Relaxed structures: P-3m1 MgI2(0001) on Cmcm KCuO2(110)

9 cells of MgI2(0001) on 4 of KCuO2(110), with [2-1-10] along [1-10]; the film is strained by +0.2% and −0.8% in the plane and +0.4% along its normal. The learned potential PET-MAD placed the film on the substrate, for up to three pairs of terminations. DFT then relaxed up to 6 Å on each side of the interface, with the rest of the substrate held and the rest of the film rigid, and the same atoms of each slab alone.

The interface (48 Cu, 54 I, 48 K, 27 Mg and 96 O atoms), relaxed in r2SCAN+rVV10:
273
Lattice="0 12.3629 0 -10.8126 -6.1815 0 0 0 56" pbc="T T F"
K -6.756 0.856 6.637
K -1.35 0.856 6.637
K -6.756 7.038 6.637
K -1.35 7.038 6.637
O -10.794 -1.132 7.526
O -8.122 -1.131 7.531
O -5.388 -1.132 7.526
O -2.715 -1.131 7.531
O -10.794 5.05 7.526
O -5.388 5.05 7.526
O -8.122 5.05 7.531
O -2.715 5.05 7.531
Cu -9.458 -2.328 7.772
Cu -6.755 -2.296 7.776
Cu -9.458 3.853 7.772
Cu -6.755 3.885 7.776
Cu -4.052 3.853 7.772
Cu -1.349 3.885 7.776
Cu -4.052 10.035 7.772
Cu -1.349 10.067 7.776
O -8.094 -3.496 8.065
O -8.094 2.685 8.065
O -5.417 2.684 8.059
O -2.688 2.685 8.065
O -0.011 2.684 8.059
O -5.417 8.866 8.059
O -2.688 8.867 8.065
O -0.011 8.866 8.059
K -9.461 0.643 9.084
K -4.054 0.643 9.084
K -9.461 6.824 9.084
K -4.054 6.824 9.084
K -6.757 -3.492 10.65
K -6.757 2.689 10.65
K -1.351 2.689 10.65
K -1.351 8.871 10.65
O -10.787 -5.586 11.506
O -10.787 0.595 11.506
O -8.135 0.595 11.506
O -5.381 0.595 11.506
O -2.729 0.595 11.506
O -8.135 6.776 11.506
O -5.381 6.776 11.506
O -2.729 6.776 11.506
Cu -9.461 -0.58 11.942
Cu -4.055 -0.58 11.942
Cu -6.758 -0.524 11.921
Cu -1.352 -0.524 11.921
Cu -9.461 5.602 11.942
Cu -4.055 5.602 11.942
Cu -6.758 5.657 11.921
Cu -1.352 5.657 11.921
O -8.084 -1.699 12.357
O -5.432 -1.699 12.357
O -8.084 4.483 12.357
O -5.432 4.483 12.357
O -2.678 4.483 12.357
O -0.025 4.483 12.357
O -2.678 10.664 12.357
O -0.025 10.664 12.357
K -9.461 -3.816 13.143
K -9.461 2.365 13.143
K -4.055 2.365 13.143
K -4.055 8.547 13.143
K -6.758 -1.973 14.752
K -6.758 4.209 14.752
K -1.352 4.209 14.752
K -1.352 10.39 14.752
O -10.787 -4.09 15.538
O -8.135 -4.09 15.538
O -10.787 2.091 15.538
O -8.135 2.091 15.538
O -5.381 2.091 15.538
O -2.729 2.091 15.538
O -5.381 8.273 15.538
O -2.729 8.273 15.538
Cu -9.461 -5.265 15.974
Cu -9.461 0.916 15.974
Cu -4.055 0.916 15.974
Cu -6.758 0.972 15.953
Cu -1.352 0.972 15.953
Cu -4.055 7.098 15.974
Cu -6.758 7.154 15.953
Cu -1.352 7.154 15.953
O -8.084 -0.203 16.389
O -5.432 -0.203 16.389
O -2.678 -0.203 16.389
O -8.084 5.979 16.389
O -5.432 5.979 16.389
O -2.678 5.979 16.389
O -0.025 5.979 16.389
O -0.025 12.16 16.389
K -9.461 -2.32 17.175
K -9.461 3.862 17.175
K -4.055 3.862 17.175
K -4.055 10.043 17.175
K -6.758 -0.477 18.785
K -1.352 -0.476 18.785
K -6.758 5.705 18.785
K -1.352 5.705 18.785
O -10.787 -2.594 19.57
O -8.135 -2.594 19.57
O -5.381 -2.594 19.57
O -10.787 3.588 19.57
O -8.135 3.588 19.57
O -5.381 3.588 19.57
O -2.729 3.588 19.57
O -2.729 9.769 19.57
Cu -9.461 -3.769 20.006
Cu -6.758 -3.713 19.986
Cu -9.461 2.413 20.006
Cu -4.055 2.413 20.006
Cu -6.758 2.468 19.986
Cu -1.352 2.468 19.986
Cu -4.055 8.594 20.006
Cu -1.352 8.65 19.986
O -8.084 1.294 20.422
O -5.432 1.294 20.422
O -2.678 1.294 20.422
O -0.025 1.294 20.422
O -8.084 7.475 20.422
O -5.432 7.475 20.422
O -2.678 7.475 20.422
O -0.025 7.475 20.422
K -9.461 -0.824 21.207
K -4.055 -0.824 21.207
K -9.461 5.358 21.207
K -4.055 5.358 21.207
K -6.758 1.02 22.817
K -1.352 1.02 22.817
K -6.758 7.201 22.817
K -1.352 7.201 22.817
O -10.787 -1.097 23.603
O -8.135 -1.098 23.603
O -5.381 -1.098 23.603
O -2.729 -1.098 23.603
O -10.787 5.084 23.603
O -8.135 5.084 23.603
O -5.381 5.084 23.603
O -2.729 5.084 23.603
Cu -9.461 -2.272 24.039
Cu -4.055 -2.272 24.039
Cu -6.758 -2.217 24.018
Cu -9.461 3.909 24.039
Cu -4.055 3.909 24.039
Cu -6.758 3.965 24.018
Cu -1.352 3.965 24.018
Cu -1.352 10.146 24.018
O -8.085 -3.381 24.456
O -8.084 2.8 24.455
O -5.431 2.8 24.456
O -2.679 2.798 24.454
O -0.025 2.8 24.456
O -5.431 8.98 24.453
O -2.679 8.981 24.456
O -0.025 8.981 24.455
K -9.461 0.704 25.303
K -4.058 0.694 25.307
K -9.461 6.872 25.278
K -4.052 6.876 25.309
K -6.739 -3.49 26.878
K -6.747 2.702 26.901
K -1.371 2.693 26.878
K -1.364 8.884 26.902
O -10.797 -5.585 27.768
O -5.378 0.648 27.843
O -2.715 0.629 27.843
O -10.796 0.657 27.841
O -8.126 0.656 27.839
O -8.126 6.779 27.768
O -5.395 6.813 27.847
O -2.733 6.833 27.85
Cu -9.462 5.595 28.134
Cu -4.054 -0.556 28.176
Cu -9.462 -0.539 28.155
Cu -6.756 -0.504 28.157
Cu -1.353 -0.537 28.168
Cu -6.757 5.646 28.167
Cu -4.056 5.628 28.179
Cu -1.355 5.679 28.161
O -8.091 -1.694 28.431
O -5.429 -1.704 28.443
O -2.682 4.479 28.446
O -0.02 4.488 28.432
O -8.092 4.457 28.47
O -5.415 4.472 28.501
O -0.019 10.638 28.474
O -2.695 10.653 28.503
K -9.464 -3.717 29.048
K -9.461 2.466 29.278
K -4.007 2.471 29.263
K -4.101 8.654 29.276
I -5.821 -1.682 32.235
I -2.201 0.386 32.235
I -2.197 4.501 32.236
I -5.817 6.57 32.233
I -9.422 0.353 32.282
I -5.858 2.443 32.285
I -9.422 4.534 32.289
I -2.164 8.626 32.273
I -9.421 -3.74 32.409
Mg -3.43 -1.664 33.903
Mg -3.397 2.448 33.923
Mg -7.029 4.527 33.948
Mg -3.412 6.547 33.906
Mg -10.648 -5.818 34.005
Mg -6.965 -3.732 33.973
Mg -10.663 -1.665 33.998
Mg -7.015 0.355 33.952
Mg -10.584 2.448 33.969
I -8.215 -1.672 35.643
I -4.609 0.384 35.605
I -8.208 2.441 35.631
I -4.615 4.507 35.599
I -8.205 6.563 35.647
I -1.022 6.574 35.632
I -4.587 8.623 35.61
I -1.031 10.677 35.629
I -1.036 2.44 35.658
I -9.43 -3.736 39.181
I -5.826 -1.676 39.181
I -9.43 0.385 39.181
I -2.222 0.385 39.181
I -5.826 2.445 39.181
I -9.43 4.506 39.181
I -2.222 4.506 39.181
I -5.826 6.566 39.181
I -2.222 8.627 39.181
Mg -10.632 -5.796 40.853
Mg -7.028 -3.736 40.853
Mg -10.632 -1.676 40.853
Mg -3.423 -1.676 40.853
Mg -7.028 0.385 40.853
Mg -10.632 2.445 40.853
Mg -3.423 2.445 40.853
Mg -7.028 4.506 40.853
Mg -3.423 6.566 40.853
I -8.229 -1.676 42.525
I -4.625 0.385 42.525
I -8.229 2.445 42.525
I -1.021 2.445 42.525
I -4.625 4.506 42.525
I -8.229 6.566 42.525
I -1.021 6.566 42.525
I -4.625 8.627 42.525
I -1.021 10.687 42.525
I -9.441 -3.743 46.049
I -5.837 -1.682 46.049
I -9.441 0.378 46.049
I -2.232 0.378 46.049
I -5.837 2.439 46.049
I -9.441 4.499 46.049
I -2.232 4.499 46.049
I -5.837 6.56 46.049
I -2.232 8.62 46.049
Mg -10.644 -5.803 47.715
Mg -7.039 -3.743 47.715
Mg -10.644 -1.683 47.715
Mg -3.435 -1.683 47.715
Mg -7.039 0.378 47.715
Mg -10.644 2.438 47.715
Mg -3.435 2.438 47.715
Mg -7.039 4.499 47.715
Mg -3.435 6.559 47.715
I -8.24 -1.681 49.372
I -4.636 0.38 49.372
I -8.24 2.44 49.372
I -1.032 2.44 49.372
I -4.636 4.501 49.372
I -8.24 6.561 49.372
I -1.032 6.561 49.372
I -4.636 8.622 49.372
I -1.032 10.682 49.372

The strained slab of P-3m1 MgI2(0001) alone (54 I and 27 Mg atoms), relaxed in r2SCAN+rVV10:
81
Lattice="0 12.3629 0 -10.8126 -6.1815 0 0 0 30.24" pbc="T T F"
I -9.418 -3.735 6.606
I -5.814 -1.674 6.606
I -9.418 0.386 6.606
I -2.21 0.386 6.606
I -5.814 2.447 6.606
I -9.418 4.507 6.606
I -2.21 4.507 6.606
I -5.814 6.568 6.606
I -2.21 8.628 6.606
Mg -10.62 -5.793 8.27
Mg -7.016 -3.732 8.27
Mg -10.62 -1.672 8.27
Mg -3.411 -1.672 8.27
Mg -7.016 0.389 8.27
Mg -10.62 2.449 8.27
Mg -3.411 2.449 8.27
Mg -7.016 4.51 8.27
Mg -3.411 6.57 8.27
I -8.218 -1.673 9.936
I -4.614 0.387 9.936
I -8.218 2.448 9.936
I -1.01 2.448 9.936
I -4.614 4.508 9.936
I -8.218 6.569 9.936
I -1.01 6.569 9.936
I -4.614 8.629 9.936
I -1.01 10.69 9.936
I -9.425 -3.732 13.443
I -5.821 -1.672 13.443
I -9.425 0.388 13.443
I -2.217 0.388 13.443
I -5.821 2.449 13.443
I -9.425 4.509 13.443
I -2.217 4.51 13.443
I -5.821 6.57 13.443
I -2.217 8.63 13.443
Mg -10.627 -5.793 15.115
Mg -7.022 -3.732 15.115
Mg -10.627 -1.672 15.115
Mg -3.418 -1.672 15.115
Mg -7.022 0.388 15.115
Mg -10.627 2.449 15.115
Mg -3.418 2.449 15.115
Mg -7.022 4.51 15.115
Mg -3.418 6.57 15.115
I -8.224 -1.672 16.787
I -4.62 0.388 16.787
I -8.224 2.449 16.787
I -1.015 2.449 16.787
I -4.62 4.509 16.787
I -8.224 6.57 16.787
I -1.015 6.57 16.787
I -4.62 8.63 16.787
I -1.015 10.691 16.787
I -9.436 -3.739 20.311
I -5.832 -1.679 20.311
I -9.436 0.382 20.311
I -2.227 0.382 20.311
I -5.832 2.442 20.311
I -9.436 4.503 20.311
I -2.227 4.503 20.311
I -5.832 6.563 20.311
I -2.227 8.624 20.311
Mg -10.638 -5.8 21.976
Mg -7.034 -3.739 21.976
Mg -10.638 -1.679 21.976
Mg -3.43 -1.679 21.976
Mg -7.034 0.382 21.976
Mg -10.638 2.442 21.976
Mg -3.43 2.442 21.976
Mg -7.034 4.503 21.976
Mg -3.43 6.563 21.976
I -8.235 -1.677 23.634
I -4.631 0.383 23.634
I -8.235 2.444 23.634
I -1.027 2.444 23.634
I -4.631 4.504 23.634
I -8.235 6.565 23.634
I -1.027 6.565 23.634
I -4.631 8.625 23.634
I -1.027 10.686 23.634
